Relaxed structures from a DFT study of these cases:
- an O vacancy with 2 N in place of 2 O beside it near the interface of amorphous HfO2 on amorphous InGaZn4O7
- an O vacancy near the interface of amorphous HfO2 on amorphous InGaZn4O7

They can include metastable forms and reference structures, such as a clean host or a free molecule. Learned potentials proposed many of the starting structures, and made any amorphous part.

A periodic cell (Ga11Hf40In11N2O154Zn44, charge +1, net moment 1 μB), relaxed in r2SCAN:
262
Lattice="11 0 0 0 11 0 0 0 26.5684" pbc="T T T"
O 4.412 8.668 0.065
O 2.981 6.493 0.607
O 10.959 7.17 0.589
In 1.464 2.596 0.864
O 6.78 8.998 0.875
O 9.695 9.534 0.916
Zn 0.094 10.86 1.03
Zn 7.325 7.135 1.116
O 1.879 10.039 1.177
O 6.161 5.579 1.33
Zn 2.855 8.411 1.337
O 5.197 0.015 1.509
Zn 5.875 1.849 1.464
O 1.317 4.552 1.484
In 7.956 10.545 1.605
Zn 4.373 5.96 1.937
Zn 3.316 0.096 2.029
O 10.82 1.621 2.018
Zn 10.117 7.93 2.211
O 7.742 1.47 2.334
Zn 5.529 9.162 2.444
O 2.593 1.861 2.467
O 5.309 3.3 2.588
O 8.844 4.135 2.68
Zn 6.87 4.376 2.718
Ga 9.253 2.376 2.789
O 8.373 7.26 2.805
O 4.222 7.821 2.761
Zn 1.419 5.173 3.268
O 3.401 5.447 3.623
O 7.01 9.944 3.572
Zn 0.942 1.818 3.703
O 0.036 6.455 3.678
In 3.674 3.213 3.774
O 10.255 9.132 3.915
O 3.916 10.534 3.887
In 8.97 5.696 4.142
Zn 5.7 0.202 4.342
O 1.658 3.501 4.45
O 9.895 1.833 4.516
Ga 3.676 7.125 4.453
O 2.157 8.288 4.534
Zn 8.148 8.671 4.494
O 7.023 4.826 4.654
Zn 10.088 10.898 4.695
Ga 0.371 7.89 4.783
O 1.213 0.258 5.038
O 4.954 2.011 5.028
Ga 2.689 10.002 5.082
Zn 6.298 3.303 5.492
O 8.189 7.15 5.695
O 5.013 7.34 5.665
O 9.931 4.876 5.871
Zn 0.912 4.59 5.959
O 8.818 10.3 6.049
Zn 9.456 2.991 6.117
Zn 6.45 6.074 6.124
O 5.933 10.789 6.334
O 2.18 5.92 6.476
Ga 1.101 1.286 6.608
O 10.984 7.839 6.563
O 7.679 2.326 6.747
Zn 5.309 8.93 6.732
Zn 4.601 1.234 6.768
O 3.31 9.506 6.762
Ga 7.612 0.407 6.885
O 5.274 4.413 6.915
O 0.347 2.901 6.951
O 2.769 1.085 7.349
In 9.384 6.472 7.334
Zn 10.111 9.465 7.322
Zn 3.613 5.155 7.513
O 0.013 0.199 7.647
Zn 1.768 7.394 7.692
O 7.569 5.398 7.986
O 6.296 8.216 8.315
Ga 2.598 10.342 8.309
In 6.501 3.526 8.453
O 5.133 1.903 8.553
O 7.612 0.121 8.692
Zn 0.587 3.786 8.746
O 10.672 5.501 8.719
O 9.353 8.311 8.743
O 1.397 8.982 8.76
O 3.442 6.75 8.911
O 2.546 3.992 8.997
Zn 3.252 2.21 9.272
Ga 0.147 0.816 9.382
Zn 4.59 8.22 9.406
O 4.155 10.125 9.433
Zn 5.724 0.401 9.597
In 6.686 6.313 9.625
O 1.953 0.634 9.72
O 10.586 2.478 9.81
In 7.656 9.207 9.768
O 5.328 4.708 10.07
Zn 8.32 1.2 10.304
In 10.888 8.872 10.3
O 7.359 2.912 10.423
O 9.968 10.86 10.391
In 3.269 5.375 10.507
Ga 10.278 5.809 10.472
O 6.008 7.865 10.838
O 8.417 6.003 10.859
O 0.511 7.028 11.046
O 6.922 10.905 11.079
O 3.943 1.781 11.183
In 3.192 10.731 11.279
Zn 5.557 3.219 11.504
O 8.911 8.785 11.484
Zn 8.388 4.128 11.598
O 10.428 4.408 11.683
O 1.438 9.646 11.727
Zn 10.63 2.435 11.783
O 2.276 4.465 12.163
O 3.659 6.756 12.156
Zn 1.982 7.846 12.257
Zn 9.203 10.517 12.321
Zn 2.638 2.57 12.394
O 4.586 9.599 12.361
Zn 8.303 7.271 12.499
Ga 5.128 7.816 12.569
N 9.052 1.469 12.714
Zn 6.332 10.621 12.873
O 0.956 1.61 12.96
Zn 0.575 5.216 13.08
N 5.173 3.815 13.292
O 6.587 6.993 13.417
O 8.207 4.157 13.499
Zn 3.624 5.051 13.586
Zn 1.028 10.643 13.59
O 1.293 6.898 13.812
O 5.1 0.705 13.882
Zn 6.474 5.028 13.94
O 9.531 6.62 13.874
O 10.218 9.867 13.901
O 2.361 9.343 14.22
O 7.27 9.57 14.239
Ga 8.935 2.606 14.284
O 2.854 2.691 14.389
Zn 10.746 8.023 14.358
Zn 4.147 10.089 14.362
O 10.755 3.956 14.539
O 4.616 8.111 14.657
Hf 4.722 2.397 14.879
Hf 0.982 2.345 15.105
Hf 9.253 5.261 15.305
Hf 2.575 7.667 15.333
O 3.06 5.678 15.397
Hf 8.843 10.271 15.421
O 1.388 0.441 15.498
O 9.938 1.526 15.487
Hf 6.571 7.855 15.49
O 7.28 5.833 15.646
O 8.3 3.485 15.943
O 8.528 8.339 16.126
O 5.042 3.981 16.187
O 0.7 7.998 16.179
O 7.61 0.626 16.321
O 4.743 1.185 16.507
O 1.751 3.259 16.759
O 10.281 9.985 16.782
O 5.888 9.267 16.888
O 5.465 6.752 17.025
O 2.972 8.948 17.002
O 9.772 5.991 17.068
Hf 1.353 10.268 17.108
Hf 3.295 4.695 17.176
Hf 8.79 2.046 17.384
Hf 6.532 4.866 17.446
Hf 10.166 7.977 17.545
Hf 5.938 0.216 17.629
Hf 4.524 8.12 18.116
O 1.971 0.763 18.2
O 10.229 3.526 18.15
O 2.937 6.393 18.244
O 7.374 3.182 18.343
O 10.309 1.031 18.364
Hf 0.929 2.388 18.591
O 4.869 4.513 18.581
O 7.702 0.631 18.82
O 7.697 6.023 18.785
O 0.451 9.29 18.807
O 8.773 8.773 18.903
O 4.783 10.055 18.941
O 2.336 3.937 19.144
O 0.148 6.679 19.139
Hf 9.551 5.163 19.211
O 5.255 1.674 19.308
Hf 9.413 10.667 19.64
O 5.598 7.567 19.799
Hf 4.237 3.373 20.123
Hf 1.797 5.78 20.061
Hf 7.671 7.732 20.241
Hf 7.24 2.161 20.37
O 8.648 3.772 20.506
Hf 4.454 0.131 20.573
O 0.682 2.126 20.583
O 2.725 7.637 20.646
Hf 1.199 9.004 20.607
O 2.483 10.503 20.683
O 10.955 4.737 20.774
O 9.011 1.246 20.85
O 9.007 6.501 20.955
O 5.924 3.583 21.142
O 10.906 10.517 21.116
O 3.413 1.821 21.223
O 3.511 5.044 21.213
O 8.389 9.622 21.276
O 6.28 0.593 21.409
Hf 10.046 2.835 21.623
Hf 4.715 7.486 21.673
Hf 1.649 0.919 21.95
O 4.782 9.554 21.862
O 6.757 8.043 22.123
O 10.974 8.056 22.086
O 1.392 5.988 22.33
Hf 10.203 5.974 22.495
O 5.731 5.985 22.634
O 7.81 2.61 22.696
Hf 6.69 10.083 22.679
O 1.696 3.188 22.923
Hf 9.966 9.969 22.93
O 10.847 1.23 23.012
Hf 6.54 4.18 23.027
O 1.578 9.763 23.035
Hf 2.883 4.664 23.131
O 10.299 4.027 23.261
O 8.267 5.563 23.444
O 3.59 7.446 23.367
Hf 1.546 7.736 23.514
O 4.605 3.569 23.65
O 8.328 10.975 23.567
O 8.862 8.361 23.807
O 2.42 0.998 23.863
Hf 7.136 7.166 24.101
O 5.737 0.688 24.24
O 10.944 6.779 24.513
O 6.108 8.976 24.465
Hf 0.498 2.53 24.561
Hf 7.744 1.576 24.666
O 2.433 5.762 24.796
O 10.784 9.77 24.835
Hf 4.082 1.956 24.883
O 7.196 3.655 25.007
Zn 9.13 4.229 24.954
Hf 1.87 10.47 25.133
O 9.528 2.172 25.157
O 5.636 6.162 25.238
O 2.127 8.432 25.331
Hf 3.942 7.194 25.436
O 2.39 3.015 25.578
Hf 9.849 8.164 25.692
O 3.704 0.116 25.826
O 10.971 4.181 25.787
O 8.198 7.045 25.92
Hf 5.594 10.247 26.035
O 0.812 0.981 26.071
O 7.315 0.425 26.311
Zn 5.927 4.456 26.291
O 5.123 2.667 26.407
Hf 1.102 5.717 26.408

A periodic cell (Ga11Hf40In11N2O154Zn44, charge +1, net moment 1 μB), relaxed in r2SCAN:
262
Lattice="11 0 0 0 11 0 0 0 26.5684" pbc="T T T"
O 4.434 8.642 0.07
O 2.994 6.477 0.612
O 10.976 7.146 0.573
In 1.456 2.582 0.842
O 6.796 8.986 0.886
O 9.716 9.513 0.907
Zn 0.112 10.842 1.02
Zn 7.335 7.121 1.103
O 1.895 10.021 1.185
O 6.173 5.565 1.315
Zn 2.869 8.393 1.333
Zn 5.883 1.828 1.456
O 1.318 4.536 1.475
O 5.196 10.998 1.503
In 7.979 10.532 1.598
Zn 4.393 5.955 1.937
Zn 3.323 0.084 2.041
O 10.819 1.605 2.006
Zn 10.13 7.912 2.195
O 7.749 1.457 2.323
Zn 5.537 9.157 2.443
O 2.591 1.852 2.452
O 5.317 3.29 2.572
O 8.852 4.126 2.675
Zn 6.879 4.366 2.701
Ga 9.257 2.366 2.778
O 8.383 7.251 2.793
O 4.235 7.812 2.769
Zn 1.424 5.174 3.252
O 3.406 5.441 3.615
O 7.015 9.944 3.578
Zn 0.943 1.811 3.688
In 3.672 3.207 3.747
O 0.038 6.456 3.672
O 10.234 9.131 3.923
O 3.92 10.531 3.909
In 8.975 5.692 4.134
Zn 5.71 0.188 4.363
O 1.658 3.496 4.436
O 9.89 1.834 4.507
Ga 3.666 7.118 4.455
O 2.147 8.288 4.513
Zn 8.148 8.654 4.463
O 7.022 4.841 4.634
Zn 10.068 10.899 4.702
Ga 0.362 7.892 4.783
O 1.206 0.259 5.025
O 4.958 2.009 5.005
Ga 2.673 9.996 5.081
Zn 6.294 3.311 5.456
O 8.192 7.157 5.685
O 4.997 7.353 5.679
Zn 0.912 4.589 5.937
O 9.929 4.886 5.874
Zn 9.445 2.997 6.099
Zn 6.448 6.089 6.108
O 8.814 10.341 6.087
O 2.178 5.937 6.426
O 5.923 10.803 6.376
Ga 1.094 1.285 6.594
O 10.992 7.854 6.57
Zn 4.581 1.266 6.744
O 7.662 2.355 6.734
Zn 5.287 8.942 6.746
O 3.24 9.473 6.777
Ga 7.608 0.44 6.931
O 0.329 2.895 6.928
O 5.261 4.425 6.867
O 2.761 1.087 7.345
In 9.373 6.48 7.336
Zn 10.085 9.466 7.333
Zn 3.61 5.176 7.471
Zn 1.808 7.444 7.634
O 0.086 0.147 7.655
O 7.533 5.446 7.979
O 6.287 8.262 8.342
Ga 2.538 10.344 8.318
In 6.48 3.563 8.413
O 5.1 1.942 8.527
O 7.631 0.201 8.746
Zn 0.566 3.795 8.716
O 9.333 8.287 8.743
O 10.607 5.484 8.754
O 1.422 8.934 8.843
O 2.522 4.01 8.948
O 3.428 6.779 8.861
Zn 3.206 2.215 9.224
Ga 0.108 0.801 9.389
Zn 4.569 8.241 9.408
O 4.112 10.133 9.423
Zn 5.687 0.379 9.468
In 6.654 6.346 9.634
O 1.935 0.632 9.729
O 10.651 2.485 9.81
In 7.671 9.254 9.779
O 5.246 4.772 10.014
In 10.875 8.807 10.305
O 7.232 3.034 10.405
In 3.217 5.402 10.442
O 10.035 10.727 10.359
Ga 10.187 5.768 10.498
Zn 8.075 1.267 10.611
O 8.34 5.999 10.913
O 5.956 7.884 10.862
O 6.727 10.829 11.028
O 0.454 6.973 11.115
O 3.907 1.841 11.163
In 3.184 10.767 11.271
Zn 5.468 3.236 11.377
O 8.86 8.77 11.518
Zn 8.28 4.145 11.691
Zn 10.594 2.425 11.761
O 10.316 4.406 11.754
O 1.477 9.676 11.893
O 2.241 4.52 12.144
O 3.631 6.752 12.116
Zn 1.994 7.847 12.188
Zn 2.586 2.616 12.342
Zn 9.326 10.526 12.279
N 8.924 1.443 12.423
O 4.463 9.591 12.444
Zn 8.224 7.279 12.564
Ga 5.087 7.811 12.566
Zn 6.305 10.561 12.844
O 0.966 1.696 12.97
Zn 0.518 5.368 13.05
N 5.133 3.837 13.186
O 6.472 6.896 13.446
Zn 3.559 5.136 13.539
O 8.027 4.051 13.649
Zn 1.003 10.733 13.669
O 1.363 7.048 13.824
O 5.163 0.708 13.897
O 9.514 6.629 13.891
O 10.197 9.884 13.931
Ga 8.772 2.39 13.987
O 7.205 9.498 14.212
O 2.927 2.776 14.347
Zn 6.34 4.978 14.255
Zn 10.733 8.045 14.359
Zn 4.124 10.125 14.413
O 10.87 4.22 14.576
O 4.525 8.125 14.658
O 2.286 9.649 14.776
Hf 4.739 2.337 14.931
Hf 0.978 2.557 15.03
O 9.78 1.822 15.39
Hf 9.288 5.266 15.388
O 3.095 5.677 15.382
Hf 2.586 7.658 15.433
Hf 8.761 10.233 15.402
Hf 6.512 7.86 15.497
O 1.121 0.701 15.554
O 7.326 5.954 15.675
O 5.249 4.046 15.988
O 0.679 7.996 16.187
O 8.471 8.368 16.159
O 7.585 0.668 16.289
O 8.204 3.778 16.292
O 4.71 1.234 16.56
O 1.835 3.3 16.733
O 10.256 10.018 16.692
O 5.853 9.285 16.868
Hf 1.365 10.253 16.908
O 5.439 6.717 17.027
O 9.863 6.045 17.123
Hf 3.374 4.684 17.167
O 2.951 8.826 17.162
Hf 8.784 2.106 17.369
Hf 6.676 4.816 17.458
Hf 10.151 8.037 17.541
Hf 5.952 0.223 17.673
O 2.001 0.693 18.097
O 10.299 3.543 18.148
O 2.961 6.303 18.245
Hf 4.555 8.087 18.162
O 10.3 1.06 18.308
Hf 0.992 2.322 18.519
O 7.354 3.079 18.46
O 4.922 4.327 18.475
O 0.397 9.394 18.706
O 7.719 0.561 18.818
O 7.763 5.98 18.794
O 8.771 8.774 18.912
O 4.873 10.003 18.968
O 2.395 3.868 19.137
Hf 9.637 5.167 19.229
O 5.26 1.589 19.316
O 0.256 6.819 19.251
Hf 9.471 10.668 19.595
O 5.664 7.507 19.817
Hf 4.261 3.288 20.1
Hf 1.869 5.723 20.071
Hf 7.719 7.721 20.277
Hf 7.286 2.116 20.409
Hf 1.171 8.872 20.449
O 0.762 2.042 20.521
O 8.727 3.756 20.511
Hf 4.468 0.051 20.593
O 2.796 7.6 20.602
O 2.499 10.375 20.623
O 0.049 4.706 20.735
O 9.084 1.22 20.836
O 9.065 6.479 20.964
O 5.945 3.546 21.122
O 10.966 10.431 21.082
O 3.434 1.733 21.224
O 3.568 5.007 21.188
O 8.44 9.59 21.285
O 6.307 0.531 21.405
Hf 10.164 2.806 21.562
Hf 4.748 7.447 21.672
Hf 1.675 0.785 21.91
O 4.799 9.505 21.896
O 0.025 8.041 22.069
O 6.79 8.02 22.136
O 1.442 5.978 22.32
Hf 10.249 5.951 22.514
O 5.769 5.951 22.633
O 7.79 2.547 22.677
Hf 6.713 10.057 22.703
O 1.732 3.213 22.904
Hf 9.984 9.926 22.886
O 10.887 1.196 22.952
Hf 6.569 4.138 23.016
Hf 2.938 4.66 23.124
O 1.651 9.765 23.063
O 10.337 3.992 23.216
O 3.62 7.396 23.364
O 8.307 5.524 23.452
Hf 1.589 7.74 23.49
O 4.642 3.532 23.637
O 8.362 10.931 23.572
O 8.903 8.305 23.782
O 2.397 1.009 23.855
Hf 7.166 7.127 24.099
O 5.769 0.635 24.224
Hf 0.56 2.487 24.512
O 10.985 6.752 24.492
O 6.138 8.933 24.481
Hf 7.775 1.545 24.652
O 2.477 5.722 24.806
O 10.807 9.738 24.807
Hf 4.099 1.927 24.867
Zn 9.175 4.175 24.924
O 7.229 3.62 24.996
O 9.572 2.136 25.101
Hf 1.888 10.446 25.123
O 5.657 6.13 25.235
O 2.151 8.403 25.326
Hf 3.966 7.166 25.439
O 2.43 2.979 25.577
Hf 9.88 8.142 25.672
O 3.727 0.081 25.791
O 0.018 4.139 25.756
O 8.22 7.041 25.918
Hf 5.616 10.22 26.031
O 0.829 0.956 26.062
O 7.336 0.403 26.306
Zn 5.951 4.425 26.277
O 5.153 2.633 26.386
Hf 1.125 5.694 26.391

A periodic cell (Ga11Hf40In11N2O154Zn44, charge +2), relaxed in r2SCAN:
262
Lattice="11 0 0 0 11 0 0 0 26.5684" pbc="T T T"
O 4.422 8.634 0.057
O 2.972 6.475 0.619
O 10.954 7.139 0.578
In 1.408 2.577 0.853
O 6.771 8.974 0.898
O 9.692 9.503 0.911
Zn 0.08 10.839 1.02
Zn 7.325 7.117 1.115
O 1.88 10.032 1.133
O 6.155 5.563 1.32
Zn 2.844 8.4 1.308
Zn 5.878 1.817 1.446
O 1.286 4.536 1.47
O 5.178 10.994 1.492
In 7.963 10.522 1.61
Zn 4.376 5.974 1.944
Zn 3.297 0.091 2.029
O 10.794 1.591 2.02
Zn 10.123 7.919 2.207
O 7.726 1.459 2.319
O 2.558 1.849 2.46
O 5.292 3.282 2.548
Zn 5.517 9.167 2.454
O 8.839 4.128 2.665
Zn 6.865 4.348 2.694
Ga 9.236 2.365 2.784
O 8.371 7.256 2.799
O 4.196 7.84 2.755
Zn 1.414 5.205 3.228
O 3.394 5.466 3.626
O 7.002 9.95 3.576
Zn 0.919 1.821 3.717
In 3.651 3.211 3.74
O 0.038 6.489 3.686
O 10.217 9.15 3.925
O 3.893 10.574 3.9
In 8.969 5.697 4.124
Zn 5.69 0.21 4.349
O 1.64 3.526 4.406
Ga 3.626 7.165 4.445
O 9.878 1.851 4.514
O 2.128 8.34 4.54
Zn 8.153 8.692 4.5
O 7.013 4.829 4.607
Zn 10.071 10.915 4.728
Ga 0.351 7.928 4.808
O 4.938 2.053 5.031
O 1.181 0.286 5.105
Ga 2.671 10.043 5.109
Zn 6.285 3.334 5.507
O 8.136 7.16 5.693
O 4.964 7.4 5.651
Zn 0.916 4.638 5.881
O 9.924 4.926 5.87
Zn 6.408 6.137 6.002
Zn 9.458 3.029 6.105
O 8.836 10.33 6.109
O 5.938 10.805 6.329
O 2.14 5.969 6.492
O 10.938 7.907 6.583
Zn 4.576 1.219 6.75
Ga 1.071 1.322 6.673
O 7.691 2.352 6.751
Zn 5.279 8.958 6.764
O 3.314 9.597 6.785
Ga 7.604 0.427 6.916
O 0.345 2.969 6.912
O 5.375 4.572 6.911
In 9.376 6.538 7.325
O 2.752 1.131 7.398
Zn 3.657 5.26 7.445
Zn 10.137 9.545 7.431
O 10.951 0.333 7.78
Zn 1.578 7.293 7.875
O 7.753 5.358 8.115
O 6.276 8.196 8.334
Ga 2.557 10.354 8.348
In 6.585 3.563 8.422
O 5.191 1.967 8.474
Zn 0.721 3.996 8.587
O 7.559 0.122 8.723
O 10.895 5.778 8.695
O 9.342 8.388 8.829
O 1.312 9.036 8.808
O 2.673 4.032 8.866
O 3.397 6.774 8.954
Zn 3.274 2.231 9.203
Zn 4.563 8.226 9.428
O 4.122 10.129 9.447
Ga 0.158 1.02 9.497
Zn 5.62 0.479 9.622
In 6.762 6.345 9.636
O 1.955 0.665 9.77
O 10.917 2.766 9.849
In 7.585 9.236 9.819
O 5.453 4.698 10.052
Zn 8.186 1.155 10.333
Ga 10.347 6.036 10.436
In 10.865 9.062 10.43
O 9.925 0.138 10.532
O 7.505 2.947 10.454
In 3.389 5.29 10.46
O 8.491 6.094 10.893
O 5.991 7.874 10.859
O 4.114 1.754 11.036
O 6.738 10.89 11.111
O 0.539 7.223 11.153
In 3.201 10.778 11.305
Zn 5.732 3.206 11.443
O 8.893 8.915 11.52
Zn 0.638 3.116 11.601
Zn 8.594 4.161 11.587
O 10.521 4.676 11.706
O 1.373 9.83 11.891
O 2.371 4.198 11.974
O 3.773 6.444 12.218
Zn 2.19 7.978 12.22
O 3.956 9.141 12.332
Zn 9.216 10.685 12.365
Zn 3.024 2.397 12.505
Zn 8.341 7.362 12.543
Ga 5.123 7.687 12.559
O 1.061 1.803 12.96
Zn 6.472 10.986 13.059
Zn 0.353 5.634 13.191
N 5.319 3.656 13.264
O 6.603 6.927 13.401
N 8.196 0.892 13.503
O 8.322 4.114 13.514
O 4.692 0.604 13.606
Zn 3.568 4.933 13.578
Zn 1.011 10.773 13.655
O 1.451 7.113 13.791
Zn 6.528 4.99 13.904
O 9.604 6.687 13.919
O 10.209 9.905 13.872
O 6.998 9.475 14.288
Zn 4.038 9.94 14.304
Ga 8.572 2.481 14.383
O 2.961 2.847 14.444
Zn 10.84 8.154 14.381
O 10.942 4.334 14.651
O 4.518 8.027 14.682
O 2.207 9.525 14.816
Hf 4.76 2.277 14.905
Hf 0.937 2.567 15.011
Hf 8.674 10.286 15.25
Hf 9.278 5.286 15.378
O 3.055 5.573 15.383
O 1.255 0.677 15.463
O 9.958 1.872 15.503
Hf 2.586 7.548 15.507
Hf 6.492 7.799 15.513
O 7.268 5.831 15.623
O 8.153 3.566 16.04
O 8.466 8.325 16.06
O 5.093 3.851 16.158
O 0.662 7.865 16.222
O 7.641 0.626 16.367
O 4.825 0.96 16.382
O 10.254 9.994 16.529
O 1.772 3.244 16.761
Hf 1.356 10.219 16.84
O 5.398 6.632 17.028
O 5.907 9.156 16.966
Hf 3.334 4.582 17.169
O 9.766 6.016 17.17
O 2.933 8.796 17.191
Hf 8.812 2.054 17.408
Hf 6.572 4.769 17.428
Hf 10.05 8.074 17.448
Hf 5.973 0.117 17.685
O 1.979 0.657 18.051
O 10.255 3.507 18.17
O 2.914 6.253 18.203
Hf 4.528 8.023 18.178
O 10.299 0.992 18.325
O 7.383 3.109 18.414
Hf 0.975 2.273 18.513
O 4.899 4.369 18.562
O 0.278 9.412 18.657
O 7.691 5.938 18.814
O 7.714 0.565 18.853
O 8.696 8.753 18.88
O 4.838 9.95 18.974
O 2.382 3.809 19.146
Hf 9.566 5.128 19.244
O 5.23 1.561 19.28
O 0.308 6.876 19.346
Hf 9.45 10.613 19.615
O 5.637 7.46 19.825
Hf 1.874 5.7 20.041
Hf 4.238 3.252 20.113
Hf 7.68 7.665 20.245
Hf 7.273 2.086 20.399
Hf 1.108 8.778 20.359
O 0.759 1.994 20.527
O 8.695 3.72 20.528
Hf 4.433 0.008 20.58
O 2.801 7.573 20.568
O 2.467 10.303 20.602
O 0.025 4.679 20.721
O 9.074 1.196 20.847
O 9.046 6.446 20.961
O 5.929 3.498 21.133
O 10.956 10.372 21.075
O 3.409 1.678 21.235
O 3.566 4.996 21.187
O 8.428 9.561 21.285
O 6.287 0.502 21.386
Hf 10.171 2.77 21.553
Hf 4.723 7.425 21.667
Hf 1.658 0.702 21.897
O 4.781 9.478 21.902
O 0.012 8.025 22.071
O 6.776 7.989 22.119
O 1.427 5.971 22.316
Hf 10.263 5.927 22.489
O 5.766 5.93 22.637
O 7.765 2.509 22.698
Hf 6.71 10.023 22.673
O 10.879 1.174 22.95
O 1.74 3.236 22.934
Hf 9.977 9.889 22.884
Hf 6.543 4.108 23.004
Hf 2.944 4.683 23.121
O 1.632 9.764 23.097
O 10.337 3.965 23.203
O 3.595 7.35 23.36
O 8.302 5.478 23.478
Hf 1.569 7.737 23.488
O 4.632 3.522 23.644
O 8.348 10.897 23.575
O 8.892 8.27 23.774
O 2.369 1.006 23.861
Hf 7.151 7.108 24.092
O 5.755 0.632 24.229
Hf 0.574 2.474 24.498
O 10.977 6.736 24.496
O 6.133 8.918 24.468
Hf 7.747 1.502 24.64
O 2.469 5.698 24.824
O 10.784 9.716 24.815
Hf 4.068 1.913 24.851
Zn 9.159 4.137 24.884
O 7.211 3.59 25.01
O 9.549 2.152 25.09
Hf 1.866 10.436 25.148
O 5.642 6.114 25.236
O 2.141 8.387 25.327
Hf 3.945 7.146 25.441
O 2.429 2.946 25.611
O 0.011 4.118 25.744
Hf 9.861 8.122 25.673
O 3.719 0.076 25.785
O 8.186 7.039 25.923
Hf 5.603 10.205 26.016
O 0.786 0.953 26.057
O 7.326 0.378 26.308
Zn 5.943 4.431 26.276
O 5.173 2.635 26.376
Hf 1.101 5.687 26.384
